Relaxed surfaces of YB2C2 (I4/mcm)

Miller indices refer to the conventional cell with roughly a = 5.3 Å, c = 14.4 Å. A slab's termination, or an adsorbate's site, needn't be the most stable one. Unless it was free, the lattice is the bulk crystal's, which may come from another functional.

A (001) slab (32 B, 32 C and 16 Y atoms), relaxed in r2SCAN:
80
Lattice="7.5431 0 0 0 7.5431 0 0 0 29.6425" pbc="T T F"
Y 0 0 7.831
Y 3.772 0 7.831
C 0.66 1.856 9.445
C 3.112 1.856 9.445
B 4.629 1.931 9.441
B 6.685 1.931 9.441
B 1.886 2.907 9.359
B 5.657 4.636 9.359
B 0.858 5.612 9.441
B 2.914 5.612 9.441
C 4.431 5.687 9.445
C 6.883 5.687 9.445
C 5.657 0.695 9.506
B 1.886 0.837 9.468
C 5.657 3.143 9.534
C 1.886 4.4 9.534
B 5.657 6.706 9.468
C 1.886 6.848 9.506
Y 0 3.772 11.142
Y 3.772 3.772 11.142
Y 0 0 11.252
Y 3.772 0 11.252
C 1.886 0.666 13.05
B 0.856 1.891 13.045
B 2.916 1.891 13.045
C 4.435 1.887 13.019
C 6.88 1.887 13.019
B 5.657 2.917 13.031
C 1.886 3.111 13.003
C 5.657 4.432 13.003
B 1.886 4.626 13.031
C 0.663 5.657 13.019
C 3.108 5.657 13.019
B 4.627 5.652 13.045
B 6.688 5.652 13.045
C 5.657 6.877 13.05
B 5.657 0.855 13.058
B 1.886 6.688 13.058
Y 0 0 14.823
Y 3.772 0 14.823
Y 0 3.772 14.82
Y 3.772 3.772 14.82
C 1.886 0.66 16.639
B 5.657 0.854 16.611
B 0.856 1.88 16.598
B 2.916 1.88 16.598
C 4.435 1.885 16.624
C 6.88 1.885 16.624
B 5.657 2.917 16.585
C 1.886 3.106 16.593
C 5.657 4.438 16.593
B 1.886 4.626 16.585
C 0.663 5.658 16.624
C 3.108 5.658 16.624
B 4.627 5.663 16.598
B 6.688 5.663 16.598
B 1.886 6.689 16.611
C 5.657 6.883 16.639
Y 0 3.772 18.39
Y 3.772 3.772 18.39
Y 0 0 18.501
Y 3.772 0 18.501
C 5.657 0.629 20.109
C 5.657 3.076 20.137
C 1.886 4.467 20.137
C 1.886 6.914 20.109
B 4.629 1.841 20.202
B 6.685 1.841 20.202
C 0.66 1.916 20.198
C 3.112 1.916 20.198
B 1.886 2.935 20.174
B 5.657 4.609 20.174
C 4.431 5.627 20.198
C 6.883 5.627 20.198
B 0.858 5.702 20.202
B 2.914 5.702 20.202
B 1.886 0.865 20.283
B 5.657 6.678 20.283
Y 0 3.772 21.812
Y 3.772 3.772 21.812

A (001) slab (16 B, 16 C and 8 Y atoms), relaxed in r2SCAN with the first 20 atoms held:
40
Lattice="5.3338 0 0 0 5.3338 0 0 0 27.8631" pbc="T T F"
C 3.532 0.865 11.239
C 0.865 1.802 11.239
C 4.469 3.532 11.239
C 1.802 4.469 11.239
B 1.939 0.728 11.262
B 4.606 1.939 11.262
B 0.728 3.395 11.262
B 3.395 4.606 11.262
Y 0 0 13.042
Y 2.667 2.667 13.042
B 1.939 0.728 14.821
C 3.532 0.865 14.845
C 0.865 1.802 14.845
B 4.606 1.939 14.821
B 0.728 3.395 14.821
C 4.469 3.532 14.845
C 1.802 4.469 14.845
B 3.395 4.606 14.821
Y 0 0 16.627
Y 2.667 2.667 16.627
B 3.398 0.731 7.688
B 0.731 1.936 7.688
B 4.603 3.398 7.688
B 1.936 4.603 7.688
C 1.813 0.854 7.818
C 4.48 1.813 7.818
C 0.854 3.521 7.818
C 3.521 4.48 7.818
Y 0 0 9.297
Y 2.667 2.667 9.297
C 1.798 0.869 18.43
C 4.465 1.798 18.43
C 0.869 3.536 18.43
C 3.536 4.465 18.43
B 3.391 0.724 18.469
B 0.724 1.943 18.469
B 4.61 3.391 18.469
B 1.943 4.61 18.469
Y 0 0 20.161
Y 2.667 2.667 20.161

A (105) slab (40 B, 40 C and 20 Y atoms), relaxed in r2SCAN with the first 45 atoms held:
100
Lattice="5.3338 0 0 -2.6669 15.1404 0 0 0 29.1602" pbc="T T F"
B 1.939 9.578 12.013
C 3.532 9.71 11.969
C 1.802 1.781 12.139
B 3.395 1.913 12.095
Y 2.667 5.745 12.054
C 4.469 0.956 12.582
B 0.728 0.846 12.668
B 3.395 8.296 12.703
Y 2.667 12.141 12.685
C 1.802 8.186 12.789
C -0.865 7.362 13.232
Y 0 3.397 13.317
B 0.728 7.23 13.276
C -1.802 14.572 13.402
B 1.939 14.704 13.358
C 0.865 13.747 13.845
Y 0 9.792 13.949
B -0.728 13.638 13.931
B -0.728 5.947 13.966
C 0.865 5.838 14.052
B 1.939 4.881 14.539
C 3.532 5.013 14.495
Y 2.667 1.048 14.58
B 0.728 12.355 14.621
C -0.865 12.223 14.665
C 1.802 11.399 15.108
B 3.395 3.598 15.229
Y 2.667 7.444 15.212
B -1.939 11.289 15.194
C 1.802 3.489 15.315
B 0.728 2.532 15.802
C 4.469 2.664 15.758
Y 2.667 13.84 15.843
C 3.532 9.875 15.928
B 1.939 10.007 15.884
C 0.865 9.05 16.372
B 4.606 1.249 16.492
Y 0 5.095 16.475
B -0.728 8.941 16.458
C 0.865 1.14 16.578
C 3.532 0.315 17.022
B 1.939 0.183 17.066
B 0.728 7.658 17.147
Y 0 11.491 17.106
C -0.865 7.526 17.191
B 0.519 2.235 7.78
C 4.47 2.499 7.932
B 3.357 1.514 8.229
C 1.791 1.73 8.28
Y -0.017 12.862 8.405
B 1.913 0.229 8.921
C 3.477 0.088 9.011
Y 2.793 4.045 8.957
B 1.925 14.281 9.433
C -1.814 14.396 9.409
Y 2.709 10.385 9.596
C 1.857 6.467 9.651
B 3.3 6.569 9.692
B 0.725 5.552 10.05
C -0.866 5.688 10.052
B -1.956 12.967 10.111
Y -0.007 1.645 10.173
C 1.781 12.874 10.218
B 0.723 11.895 10.702
C -0.879 12.042 10.688
Y 0.051 7.976 10.793
C 0.868 4.155 10.878
B -0.716 4.296 10.858
C 3.531 3.309 11.302
B 1.936 3.204 11.391
B -0.72 10.613 11.4
Y -0.009 14.49 11.429
C 0.871 10.501 11.465
C 1.788 6.734 17.725
Y 2.688 2.818 17.834
B 3.385 6.619 17.77
B 0.737 14.028 17.76
C -0.858 13.922 17.851
B -1.944 12.933 18.295
C 1.806 13.078 18.275
Y 2.611 9.261 18.352
C 3.549 5.215 18.511
B 1.948 5.336 18.522
C 0.853 4.368 18.929
Y 0.021 0.453 18.993
B -0.732 4.23 19.014
C -1.792 11.538 19.094
B 1.948 11.678 19.094
Y -0.056 6.785 19.471
B -0.627 10.663 19.477
C 0.819 10.77 19.514
C 4.504 2.761 19.636
B 0.745 2.932 19.707
C 1.844 1.925 20.042
B 3.41 1.865 20.211
Y -0.111 13.187 20.217
C 3.534 0.354 20.849
B 1.96 0.563 20.871
C -1.82 14.703 21.209
B 2.137 14.982 21.365

A (116) slab (48 B, 48 C and 24 Y atoms), relaxed in r2SCAN:
120
Lattice="7.5431 0 0 0 13.3958 0 0 0 27.6971" pbc="T T F"
Y 3.746 0.187 8.025
C 5.652 3.772 8.036
B 1.881 3.479 8.117
C 3.117 2.528 8.338
B 4.658 2.614 8.345
B 6.645 2.612 8.332
C 0.633 2.627 8.426
B 1.834 1.678 8.813
Y 3.827 5.041 8.787
Y 7.497 5.023 8.773
C 5.641 1.481 8.931
C 5.661 8.884 9.021
B 1.889 8.528 9.114
C 0.641 7.612 9.278
C 3.135 7.612 9.285
B 4.67 7.716 9.337
B 6.653 7.719 9.339
B 5.705 0.184 9.7
C 1.904 0.43 9.695
B 1.887 6.755 9.786
Y 3.804 10.111 9.789
Y 7.522 10.12 9.762
C 5.659 6.604 9.957
B 0.869 12.745 10.282
B 2.922 12.742 10.299
C 4.459 12.745 10.295
C 6.906 12.727 10.315
Y 7.537 1.872 10.767
B 5.661 5.34 10.777
C 1.885 5.556 10.751
Y 3.769 1.922 10.866
B 5.678 11.891 10.874
C 1.89 11.761 11.018
C 4.434 4.463 11.319
C 6.883 4.451 11.302
B 0.856 4.499 11.362
B 2.912 4.495 11.352
C 5.655 10.647 11.738
Y 0 7.016 11.826
Y 3.772 7.011 11.818
B 1.887 10.441 11.758
B 5.661 3.601 11.88
C 1.884 3.436 11.975
C 0.662 9.578 12.329
C 3.108 9.583 12.339
B 4.627 9.589 12.346
B 6.685 9.589 12.346
C 5.655 2.306 12.676
B 1.878 2.165 12.81
Y 0.003 12.126 12.833
Y 3.763 12.147 12.827
B 1.884 8.694 12.858
C 5.656 8.566 13.015
C 0.659 1.273 13.331
C 3.102 1.283 13.344
B 4.625 1.3 13.374
B 6.685 1.291 13.358
C 1.884 7.439 13.714
Y 3.768 3.835 13.845
B 5.652 7.248 13.773
B 1.88 0.43 13.924
Y 7.54 3.843 13.852
C 5.655 0.24 13.983
B 0.853 6.378 14.323
B 2.913 6.387 14.339
C 4.43 6.405 14.366
C 6.874 6.395 14.353
C 1.885 12.508 14.682
B 5.655 12.38 14.839
B 5.649 5.513 14.887
Y 3.775 8.948 14.864
Y 7.534 8.927 14.87
C 1.883 5.372 15.021
B 0.855 11.485 15.351
B 2.914 11.484 15.351
C 4.434 11.496 15.369
C 6.88 11.491 15.358
C 5.655 4.242 15.722
B 1.889 4.077 15.817
Y 0 0.667 15.879
Y 3.771 0.662 15.871
B 5.658 10.633 15.939
C 1.884 10.427 15.959
B 4.628 3.179 16.335
B 6.683 3.183 16.346
C 0.662 3.215 16.378
C 3.111 3.227 16.395
C 5.661 9.313 16.68
Y 7.54 5.756 16.831
B 1.906 9.183 16.823
C 5.657 2.122 16.946
B 1.889 2.338 16.92
Y 3.766 5.806 16.93
C 0.687 8.329 17.402
C 3.134 8.347 17.382
B 4.64 8.329 17.415
B 6.693 8.332 17.398
C 1.887 1.074 17.74
B 5.658 0.923 17.912
Y 0.033 10.963 17.908
Y 3.75 10.954 17.935
C 5.676 7.248 18.003
B 1.933 7.494 17.997
C 4.413 0.066 18.419
C 6.907 0.066 18.412
B 0.898 13.358 18.36
B 2.881 13.354 18.358
B 5.661 12.546 18.583
C 1.89 12.189 18.676
C 1.869 6.197 18.766
Y 0.056 2.637 18.91
Y 3.725 2.655 18.924
B 5.606 6 18.884
C 4.404 5.051 19.271
B 0.886 5.064 19.352
B 2.873 5.066 19.365
C 6.889 5.15 19.359
B 5.652 4.199 19.58
C 1.881 3.906 19.661
Y 7.517 7.491 19.672

A (103) slab (24 B, 24 C and 12 Y atoms), relaxed in r2SCAN with the first 25 atoms held:
60
Lattice="5.3338 0 0 -2.6669 10.7442 0 0 0 25.9491" pbc="T T F"
C 3.532 4.227 11.039
B 1.939 4.141 11.148
Y 2.667 6.772 11.179
B -1.939 9.404 11.21
C 1.802 9.318 11.319
C -0.865 8.62 11.944
B 0.728 8.502 12.018
Y 2.667 0.407 12.069
B 3.395 3.057 12.12
C 1.802 2.939 12.194
C 4.469 2.241 12.819
B 0.728 2.155 12.928
Y 0 4.786 12.959
B -0.728 7.418 12.99
C 0.865 7.332 13.099
C 3.532 6.634 13.724
B 1.939 6.516 13.798
Y 2.667 9.166 13.849
B 4.606 1.071 13.9
C 0.865 0.953 13.974
C 3.532 0.255 14.599
B 1.939 0.169 14.708
Y 2.667 2.801 14.739
B 3.395 5.432 14.77
C 1.802 5.346 14.879
B 0.541 2.325 7.853
C 4.495 2.635 7.944
B 3.388 1.717 8.449
C 1.815 1.942 8.447
Y 2.79 4.297 8.581
C 1.873 6.849 8.679
B 3.278 6.837 8.698
B 0.727 6.113 9.313
C -0.842 6.267 9.284
B 1.937 0.627 9.421
C 3.504 0.52 9.527
Y 0.075 8.728 9.492
B 1.948 10.474 10.196
C -1.795 10.581 10.152
Y 0.005 2.321 10.319
C 0.867 4.935 10.414
B -0.71 5.077 10.383
C -0.868 4.633 15.507
B 0.717 4.497 15.554
Y -0.012 7.171 15.593
B 0.73 9.834 15.681
C -0.863 9.699 15.752
C 1.8 9.034 16.408
Y -0.048 0.939 16.466
B -1.955 8.962 16.522
C 0.872 3.341 16.672
B -0.719 3.484 16.656
B 2.045 2.611 17.253
C 3.486 2.691 17.266
Y 2.566 5.2 17.299
B 1.95 7.866 17.527
C -1.816 7.734 17.582
B -0.614 7.092 18.122
C 0.797 7.103 18.11
Y -0.003 9.525 18.127
